Relaxed point defects in Sc5Zr3N8 (R-3m)

Each is one defect in a periodic cell, named by the atoms that it adds and removes. Nearby atoms may have rearranged, and its site needn't be the most stable one. Unless it was free, the lattice is the bulk crystal's, which may come from another functional.

One interstitial He atom (HeN32Sc20Zr12), relaxed in r2SCAN with the lattice free:
65
Lattice="6.4211 3.7072 -5.2393 6.4211 -3.7072 5.2393 0 -7.4144 -5.2393" pbc="T T T"
N 6.413 -1.868 -9.17
Sc 4.875 -2.83 -7.888
Sc 8.028 -2.794 -7.856
Sc 6.42 -0.006 -7.847
N 6.412 -3.717 -6.551
N 3.202 -3.818 -6.512
N 9.624 -3.722 -6.543
N 4.895 -0.887 -6.512
N 8.02 -0.933 -6.537
N 6.418 1.843 -6.537
Zr 1.602 -4.656 -5.235
Zr 4.803 -4.656 -5.235
Zr 8.023 -4.647 -5.249
Zr 11.224 -4.647 -5.249
Sc 3.202 -1.864 -5.151
Zr 6.42 -1.854 -5.235
Sc 9.624 -1.857 -5.242
Zr 4.82 0.918 -5.235
Zr 8.024 0.92 -5.232
Sc 6.419 3.693 -5.242
N 9.624 -5.571 -3.998
N 3.202 -5.574 -3.924
N 6.413 -5.576 -3.931
N 1.6 -2.789 -3.929
N 4.805 -2.789 -3.929
N 8.022 -2.789 -3.931
N 11.225 -2.789 -3.931
N 3.202 -0.014 -3.929
N 6.416 -0.009 -3.924
N 9.624 -0.003 -3.931
N 4.811 2.773 -3.931
N 8.024 2.767 -3.931
Sc 4.798 -6.502 -2.617
Sc 7.951 -6.537 -2.648
Sc 3.202 -3.723 -2.605
Sc 6.406 -3.714 -2.607
Sc 9.624 -3.64 -2.648
Sc 1.592 -0.934 -2.605
Sc 4.813 -0.934 -2.605
Sc 8.017 -0.927 -2.617
Sc 11.23 -0.927 -2.617
Sc 3.202 1.835 -2.607
Sc 6.421 1.837 -2.617
Sc 9.624 1.843 -2.62
He 9.624 -5.571 -1.925
N 6.414 -7.424 -1.312
N 4.806 -4.64 -1.298
N 7.931 -4.594 -1.273
N 3.202 -1.864 -1.304
N 6.408 -1.864 -1.298
N 9.624 -1.865 -1.312
N 1.6 0.913 -1.298
N 4.805 0.913 -1.298
N 8.022 0.919 -1.304
N 11.225 0.919 -1.304
Zr 6.406 -5.561 0.004
Zr 4.802 -2.788 0.008
Zr 8.006 -2.789 0.004
Zr 3.202 -0.017 0.008
Sc 6.407 -0.014 -0.003
Zr 9.624 -0.005 -0.009
N 6.41 -3.716 1.316
N 4.802 -0.941 1.308
N 8.015 -0.935 1.308
Sc 6.405 -1.87 2.623

One N vacancy (N47Sc30Zr18), relaxed in r2SCAN:
95
Lattice="-9.6102 5.5485 0 -12.8136 7.3979 -10.4587 -22.4238 1.8495 5.2293" pbc="T T T"
Sc -12.817 7.4 -10.449
Zr -17.601 10.162 -10.45
N -11.212 6.473 -9.151
N -19.226 9.25 -9.163
N -16.02 9.249 -9.142
N -24.018 12.021 -9.147
Sc -14.481 8.36 -7.892
Sc -22.423 11.027 -7.887
Sc -9.619 5.553 -7.838
Sc -20.813 8.317 -7.835
Sc -17.625 8.322 -7.841
Sc -25.618 11.104 -7.843
N -8.013 4.626 -6.531
N -19.226 7.389 -6.541
N -16.015 7.394 -6.531
N -30.434 10.178 -6.53
N -27.225 10.177 -6.525
N -24.026 10.178 -6.533
N -20.825 10.174 -6.537
N -35.235 12.949 -6.542
N -32.032 12.94 -6.534
Zr -11.165 6.446 -5.189
Zr -20.826 6.472 -5.225
Zr -17.622 6.484 -5.237
Zr -14.452 6.451 -5.191
Zr -32.032 9.236 -5.236
Sc -28.827 9.246 -5.229
Zr -25.626 9.245 -5.234
Sc -16.011 9.244 -5.235
Sc -22.422 9.259 -5.233
Zr -19.223 9.252 -5.233
Zr -36.834 12.026 -5.234
Zr -33.646 12.028 -5.236
N -16.013 5.549 -3.921
N -12.816 5.55 -3.921
N -9.609 5.548 -3.911
N -19.222 5.554 -3.929
N -30.438 8.326 -3.933
N -27.228 8.322 -3.927
N -24.031 8.319 -3.931
N -20.817 8.318 -3.93
N -17.619 8.314 -3.923
N -14.414 8.322 -3.925
N -35.233 11.091 -3.918
N -32.035 11.097 -3.921
Sc -33.575 10.206 -2.658
Sc -17.614 4.625 -2.619
Sc -14.406 4.622 -2.61
Sc -11.216 4.624 -2.614
Sc -8.017 4.629 -2.627
Sc -28.833 7.404 -2.612
Sc -25.629 7.386 -2.614
Sc -22.423 7.409 -2.609
Sc -19.221 7.401 -2.616
Sc -16.014 7.406 -2.608
Sc -12.81 7.396 -2.621
Sc -30.423 10.168 -2.606
N -1.605 0.927 -1.299
N -12.814 3.695 -1.312
N -9.606 3.689 -1.295
N -6.409 3.7 -1.307
N -27.224 6.474 -1.302
N -24.031 6.471 -1.304
N -20.816 6.475 -1.305
N -17.625 6.472 -1.3
N -14.417 6.477 -1.305
N -32.037 9.249 -1.308
N -25.63 9.241 -1.296
N -28.826 9.256 -1.311
Zr -11.223 2.78 -0.007
Zr -7.998 2.778 -0.007
Sc -22.433 5.542 -0.004
Sc -16.014 5.547 0
Zr -12.815 5.542 -0.005
Zr -25.626 5.591 0.038
Zr -19.222 5.552 0.004
Zr -30.437 8.323 -0.004
Zr -27.24 8.32 -0.007
Zr -24.023 8.323 -0.005
N -12.813 1.856 1.299
N -9.611 1.85 1.308
N -24.028 4.625 1.308
N -20.816 4.621 1.3
N -17.625 4.622 1.3
N -14.414 4.623 1.303
N -28.823 7.402 1.306
N -25.626 7.394 1.308
Sc -22.426 3.702 2.615
Sc -19.223 3.697 2.613
Sc -16.016 3.694 2.61
Sc -27.234 6.466 2.621
Sc -24.019 6.466 2.619
Sc -20.831 6.467 2.62
N -20.811 2.776 3.934
N -25.631 5.548 3.924
